Relaxed structures from a DFT study of these cases:
- H2O adsorbed on a full inhibitor layer of trimethoxy(propyl)silane (bound by Si(nPr)(OMe)3 + H* → SiC5H13O2* + CH4O; 1.6 per nm²) on amorphous Ta2O5 with 4.7 OH per nm²
- the reaction C5H13O3Si* + H2O → C5H14O3Si + OH* at a full inhibitor layer of trimethoxy(propyl)silane (bound by Si(nPr)(OMe)3 + H* → SiC5H13O2* + CH4O; 1.6 per nm²) on amorphous Ta2O5 with 4.7 OH per nm²
- the reaction C5H13O2Si* + H2O → C5H14O3Si + H* at a full inhibitor layer of trimethoxy(propyl)silane (bound by Si(nPr)(OMe)3 + H* → SiC5H13O2* + CH4O; 1.6 per nm²) on amorphous Ta2O5 with 4.7 OH per nm²

They can include metastable forms and reference structures, such as a clean host or a free molecule. Learned potentials proposed many of the starting structures, and made any amorphous part.

A slab (C10H38O71Si2Ta24), relaxed in r2SCAN+rVV10 with the first 49 atoms held:
145
Lattice="11.1278 0 0 -0.443 11.4116 0 0 0 32.5" pbc="T T F"
H 3.724 9.519 6
H 2.882 7.387 6.176
O 2.842 9.295 6.318
O 2.924 6.495 6.567
H 0.595 9.244 6.573
H 1.854 0.684 7.546
O 0.745 9.534 7.479
H 6.773 5.905 7.679
O 9.882 7.999 7.74
O 7.698 6.181 7.752
O 4.599 10.291 7.785
O 2.536 0.328 8.125
O 4.84 5.154 8.054
Ta 2.679 9.712 8.248
Ta 3.183 6.081 8.387
O 7.596 0.341 8.471
O 9.711 10.951 8.577
H 5.228 4.593 8.747
O 1.61 5.16 8.701
O 10.525 2.332 8.774
O 10.202 5.142 8.752
Ta 9.133 6.652 8.841
O 3.209 7.957 8.753
Ta 5.841 0.005 9.033
O 1.934 2.64 8.963
Ta 10.502 9.309 9.037
O 4.866 1.625 9.154
Ta 9.224 1.087 9.33
Ta 0.371 3.85 9.551
O 7.918 2.576 9.663
O 1.227 9.525 9.707
Ta 3.028 1.444 9.814
O 8.508 8.423 9.819
O 3.427 10.754 9.916
O -0.254 7.551 10.129
O 3.652 5.793 10.381
O 8.093 5.995 10.474
O 5.946 4.169 10.618
O 5.814 10.594 10.649
Ta 7.89 4.029 10.814
O 9.86 3.814 10.904
O 9.649 0.663 11.041
O 5.704 8.032 10.97
O 10.435 9.963 11.014
O 1.763 1.004 11.234
O 3.557 2.826 11.165
O 1.224 3.877 11.188
Ta 7.494 7.897 11.373
O 2.809 8.551 11.393
Ta 4.322 4.607 11.557
Ta 0.804 8.418 11.56
Ta 4.372 9.515 11.597
Ta -0.206 11.401 12.212
O 1.272 6.79 12.486
O 7.702 9.396 12.479
O 3.78 11.194 12.522
O -0.049 2.019 12.554
O 8.001 3.512 12.583
Ta 1.945 2.712 12.71
O 10.219 8.091 12.709
O 1.007 9.984 12.711
O 5.381 5.456 12.916
Ta 10.037 3.598 12.952
O 2.913 4.613 12.968
O 9.957 5.436 12.979
O 7.687 6.82 13.002
O 4.813 8.977 13.346
O 3.567 2.296 13.68
O 9.729 11.08 13.691
O 1.634 0.875 13.761
O 0.76 3.917 13.787
Ta 3.487 0.385 14.086
Ta 1.724 5.806 14.084
Ta 9.638 7.025 14.083
O 7.212 0.002 14.167
Ta 8.2 10.179 14.179
Ta 6.498 5.919 14.348
O 3.008 7.125 14.509
O 9.407 3.177 14.741
O 0.127 6.644 14.939
O 8.662 8.49 14.967
O 2.92 10.063 14.987
O 8.365 5.693 15.145
Ta 4.064 8.563 15.131
O 5.636 7.194 15.278
O 4.87 0.809 15.425
O 6.333 4.336 15.405
H 0.46 2.35 15.787
O 2.088 4.946 15.811
Ta 8.122 3.803 15.932
O 5.617 9.724 15.919
Ta 6.6 0.395 16.001
H 0.241 11.186 16.004
O 8.076 10.852 16.128
O 7.4 2.082 16.307
H 2.646 1.32 16.483
H 6.009 9.242 16.673
C 0.826 2.447 16.813
O 3.658 8.187 17.004
H 8.381 10.451 16.972
C 0.632 11.336 17.013
C 1.763 1.278 17.137
Si 1.517 4.153 17.098
H 4.37 4.8 17.169
H 1.314 10.514 17.241
H 4.257 3.04 17.319
H 7.546 7.322 17.349
H -0.065 2.36 17.45
H 1.151 6.864 17.498
O 8.833 4.271 17.59
H 9.791 4.523 17.728
H -0.216 11.282 17.703
C 4.074 3.987 17.838
O 0.244 4.996 17.759
H 10.537 6.877 17.826
O 6.377 0.071 17.899
H 6.295 6.22 17.959
H 2.175 1.395 18.146
C 0.354 6.392 18.076
O 2.708 4.12 18.227
C 6.852 7.138 18.171
H 5.221 10.894 18.226
O 5.983 8.266 18.297
Si 4.341 8.28 18.462
H 4.686 4.013 18.742
O 8.309 10.247 18.734
H 7.432 10.68 18.682
O 4.065 9.825 18.999
H 3.309 6.167 19.069
H 0.553 6.503 19.143
H 7.418 7.014 19.095
H 8.884 10.904 19.137
C 3.669 7.025 19.644
H 2.762 7.468 20.078
H 5.478 6.07 20.343
C 4.305 10.18 20.361
H 4.116 11.248 20.465
H 5.342 9.973 20.645
C 4.584 6.532 20.771
H 3.633 9.633 21.027
H 3.527 4.67 21.077
H 4.942 7.374 21.373
C 3.876 5.522 21.666
H 3.001 5.971 22.141
H 4.533 5.149 22.454

A slab (C10H36O70Si2Ta24), relaxed in r2SCAN+rVV10 with the first 49 atoms held:
142
Lattice="11.1278 0 0 -0.443 11.4116 0 0 0 32.5" pbc="T T F"
H 3.724 9.519 6
H 2.882 7.387 6.176
O 2.842 9.295 6.318
O 2.924 6.495 6.567
H 0.595 9.244 6.573
H 1.854 0.684 7.546
O 0.745 9.534 7.479
H 6.773 5.905 7.679
O 9.882 7.999 7.74
O 7.698 6.181 7.752
O 4.599 10.291 7.785
O 2.536 0.328 8.125
O 4.84 5.154 8.054
Ta 2.679 9.712 8.248
Ta 3.183 6.081 8.387
O 7.596 0.341 8.471
O 9.711 10.951 8.577
H 5.228 4.593 8.747
O 1.61 5.16 8.701
O 10.525 2.332 8.774
O 10.202 5.142 8.752
Ta 9.133 6.652 8.841
O 3.209 7.957 8.753
Ta 5.841 0.005 9.033
O 1.934 2.64 8.963
Ta 10.502 9.309 9.037
O 4.866 1.625 9.154
Ta 9.224 1.087 9.33
Ta 0.371 3.85 9.551
O 7.918 2.576 9.663
O 1.227 9.525 9.707
Ta 3.028 1.444 9.814
O 8.508 8.423 9.819
O 3.427 10.754 9.916
O -0.254 7.551 10.129
O 3.652 5.793 10.381
O 8.093 5.995 10.474
O 5.946 4.169 10.618
O 5.814 10.594 10.649
Ta 7.89 4.029 10.814
O 9.86 3.814 10.904
O 9.649 0.663 11.041
O 5.704 8.032 10.97
O 10.435 9.963 11.014
O 1.763 1.004 11.234
O 3.557 2.826 11.165
O 1.224 3.877 11.188
Ta 7.494 7.897 11.373
O 2.809 8.551 11.393
Ta 4.32 4.604 11.556
Ta 0.803 8.417 11.562
Ta 4.371 9.513 11.591
Ta -0.206 11.398 12.215
O 1.275 6.797 12.492
O 7.682 9.402 12.483
O 3.788 11.19 12.52
O -0.039 2.016 12.56
O 8.003 3.53 12.585
Ta 1.949 2.713 12.715
O 10.211 8.091 12.7
O 1.009 9.984 12.713
Ta 10.047 3.604 12.946
O 5.388 5.435 12.917
O 2.912 4.618 12.969
O 9.977 5.439 12.986
O 7.694 6.82 12.998
O 4.813 8.975 13.338
O 3.576 2.292 13.673
O 9.721 11.074 13.688
O 1.645 0.87 13.777
O 0.77 3.909 13.808
Ta 3.503 0.383 14.086
Ta 1.726 5.812 14.095
Ta 9.636 7.037 14.087
O 7.262 0.078 14.198
Ta 8.178 10.195 14.169
Ta 6.509 5.9 14.342
O 3.001 7.153 14.512
O 9.393 3.152 14.716
O 0.127 6.659 14.939
O 8.671 8.507 14.976
O 2.938 10.068 15.025
O 8.38 5.69 15.134
Ta 4.088 8.565 15.128
O 5.66 7.195 15.245
O 4.86 0.819 15.432
O 6.348 4.348 15.443
H 0.492 2.101 15.666
O 2.117 4.999 15.821
O 5.695 9.728 15.827
Ta 8.145 3.797 15.927
Ta 6.588 0.407 16.046
O 8.093 10.848 16.167
O 7.415 2.089 16.32
H 6.115 9.217 16.553
C 0.315 2.136 16.741
H 10.441 1.75 16.94
H 8.335 10.273 16.898
O 3.82 8.158 17.024
H 3.248 2.386 17.237
O 0.387 3.478 17.235
H 7.921 7.357 17.218
H 1.037 1.499 17.256
Si 1.808 4.357 17.27
H 1.233 7.317 17.389
H 4.143 3.843 17.496
H 9.926 4.041 17.629
O 8.951 4.227 17.559
H 6.651 6.241 17.742
C 3.238 3.315 17.824
H 10.865 6.448 17.803
O 6.307 0.088 17.876
C 7.182 7.163 17.995
C 0.751 6.689 18.142
O 6.292 8.281 18.062
H 2.963 10.678 18.123
O 1.511 5.512 18.383
Si 4.674 8.165 18.401
H 5.503 10.788 18.443
H 7.684 7.029 18.955
H 4.686 5.824 19.053
H 0.681 7.238 19.083
C 3.157 10.268 19.118
O 4.429 9.617 19.15
H 1.963 1.295 19.333
C 3.321 2.995 19.322
H 2.352 9.575 19.38
H 4.231 2.414 19.513
C 4.338 6.749 19.531
H 3.256 6.61 19.631
H 1.197 2.825 19.755
H 3.182 11.077 19.846
C 2.112 2.239 19.863
H 3.426 3.928 19.88
H 6.067 7.099 20.797
H 2.236 2.007 20.922
C 4.993 6.915 20.909
H 5.234 4.811 21.373
H 4.589 7.81 21.391
C 4.782 5.704 21.809
H 3.716 5.502 21.943
H 5.223 5.858 22.795

A slab (C5H24O68SiTa24), relaxed in r2SCAN+rVV10 with the first 49 atoms held:
122
Lattice="11.1278 0 0 -0.443 11.4116 0 0 0 32.5" pbc="T T F"
H 3.724 9.519 6
H 2.882 7.387 6.176
O 2.842 9.295 6.318
O 2.924 6.495 6.567
H 0.595 9.244 6.573
H 1.854 0.684 7.546
O 0.745 9.534 7.479
H 6.773 5.905 7.679
O 9.882 7.999 7.74
O 7.698 6.181 7.752
O 4.599 10.291 7.785
O 2.536 0.328 8.125
O 4.84 5.154 8.054
Ta 2.679 9.712 8.248
Ta 3.183 6.081 8.387
O 7.596 0.341 8.471
O 9.711 10.951 8.577
H 5.228 4.593 8.747
O 1.61 5.16 8.701
O 10.525 2.332 8.774
O 10.202 5.142 8.752
Ta 9.133 6.652 8.841
O 3.209 7.957 8.753
Ta 5.841 0.005 9.033
O 1.934 2.64 8.963
Ta 10.502 9.309 9.037
O 4.866 1.625 9.154
Ta 9.224 1.087 9.33
Ta 0.371 3.85 9.551
O 7.918 2.576 9.663
O 1.227 9.525 9.707
Ta 3.028 1.444 9.814
O 8.508 8.423 9.819
O 3.427 10.754 9.916
O -0.254 7.551 10.129
O 3.652 5.793 10.381
O 8.093 5.995 10.474
O 5.946 4.169 10.618
O 5.814 10.594 10.649
Ta 7.89 4.029 10.814
O 9.86 3.814 10.904
O 9.649 0.663 11.041
O 5.704 8.032 10.97
O 10.435 9.963 11.014
O 1.763 1.004 11.234
O 3.557 2.826 11.165
O 1.224 3.877 11.188
Ta 7.494 7.897 11.373
O 2.809 8.551 11.393
Ta 4.316 4.608 11.551
Ta 0.808 8.413 11.561
Ta 4.37 9.519 11.592
Ta -0.202 11.398 12.212
O 1.266 6.791 12.467
O 7.69 9.402 12.479
O 3.778 11.189 12.524
O -0.043 2.025 12.563
O 8.001 3.509 12.587
Ta 1.952 2.72 12.716
O 10.209 8.081 12.722
O 1.001 9.981 12.717
O 2.905 4.61 12.943
O 5.368 5.512 12.875
Ta 10.025 3.579 12.981
O 9.954 5.418 13.01
O 7.696 6.822 13.005
O 4.84 8.987 13.336
O 3.586 2.293 13.658
O 9.714 11.079 13.682
O 1.641 0.878 13.772
O 0.775 3.911 13.838
Ta 3.49 0.395 14.088
Ta 1.697 5.787 14.08
Ta 9.633 7.018 14.095
O 7.221 0.024 14.219
Ta 8.19 10.179 14.169
Ta 6.485 5.921 14.314
O 2.953 7.216 14.401
O 9.387 3.15 14.758
O 0.115 6.623 14.953
O 8.666 8.5 14.974
O 2.905 10.079 15.006
Ta 4.032 8.566 15.087
O 8.323 5.681 15.178
O 6.287 4.256 15.254
O 5.604 7.155 15.27
O 4.844 0.813 15.459
O 2.355 5.094 15.75
Ta 8.023 3.77 15.886
O 5.632 9.708 15.872
Ta 6.555 0.347 16.043
O 8.095 10.84 16.152
O 7.368 2.061 16.339
H 2.956 5.544 16.347
H 5.912 9.229 16.682
H 8.419 10.317 16.889
O 3.721 8.092 16.962
H 7.877 8.022 17.19
H 5.072 5.378 17.447
O 8.502 4.304 17.645
H 7.174 6.555 17.863
O 5.923 11.399 17.907
C 7.322 7.62 18.04
O 6.076 8.317 18.157
Si 4.567 7.627 18.263
H 8.475 3.71 18.401
H 3.591 5.428 18.366
C 4.635 5.775 18.373
H 5.864 10.577 18.406
H 5.821 3.267 18.638
H 2.026 8.789 18.941
H 7.894 7.752 18.96
H 4.313 3.246 19.537
C 5.334 3.636 19.545
C 5.337 5.16 19.59
H 6.37 5.518 19.649
O 3.944 8.318 19.601
C 2.544 8.419 19.829
H 2.122 7.448 20.108
H 5.849 3.204 20.406
H 4.849 5.508 20.505
H 2.387 9.116 20.652
